Computed properties of Ag2InO4 (I41/a)

This crystal was built from Cu2InO4 (I41/a; itself a constructed crystal) by replacing Cu by Ag.

VASP relaxed the cell in r2SCAN, with PBE PAW potentials (O, Ag, In_d), a 520 eV cutoff, Gaussian smearing of 0.1 eV. A copy was also relaxed with PBEsol (VASP) and the machine-learned potential MACE-MPA-0.

Computing times, on virtual CPUs of a shared Intel Xeon server
Method | k-points | One run
r2SCAN (VASP) | 7×7×7 | not given
r2SCAN (GPAW) | 7×7×7 | 11 min on 8 CPUs
PBEsol (VASP) | 7×7×7 | not given
TASK (VASP) | 7×7×7 | not given
MACE-MPA-0 | n/a | under 1 s on 1 CPU
One run is the wall time to compute the 14-atom cell from scratch, at fixed geometry with those k-points, plus any analysis of its bands, orbitals and charges, which differs between methods.

The density of states is a broadened average over interpolated bands, and can be 20% or more from the value at the Fermi level itself.

The crystal is tetragonal (I41/a). Its primitive cell in POSCAR format:
Ag2InO4
1.0
-2.8922 2.8922 5.0267
2.8922 -2.8922 5.0267
2.8922 2.8922 -5.0267
O Ag In
8 4 2
Direct
0.2702 0.1143 0.4905
0.4798 0.1357 0.0095
0.8643 0.8738 0.3441
0.8857 0.3762 0.1559
0.6238 0.7797 0.5095
0.1262 0.4703 0.9905
0.5297 0.5202 0.6559
0.2203 0.7298 0.8441
0.375 0.125 0.25
0.875 0.125 0.25
0.875 0.125 0.75
0.875 0.625 0.75
0.25 0.75 0.5
0.5 0.5 0

At 0 K, MACE-MPA-0 finds no imaginary vibration at the zone centre.

Property | Method and value
Formation energy (eV/atom) | r2SCAN gives −0.719, PBEsol gives −0.652, MACE-MPA-0 gives −0.698
Volume per atom (Å³) | r2SCAN gives 12.01, PBEsol gives 11.87, MACE-MPA-0 gives 12.42
Bulk modulus (GPa) | MACE-MPA-0 gives 121
Density of states within 0.4 eV of E_F (states/eV per atom) | r2SCAN gives 0.47, PBEsol gives 0.47

It has no band gap in r2SCAN, and the states at the Fermi level are mainly O p and Ag d. The hybrid HSE06 in the program VASP has no result, as it failed a test of convergence.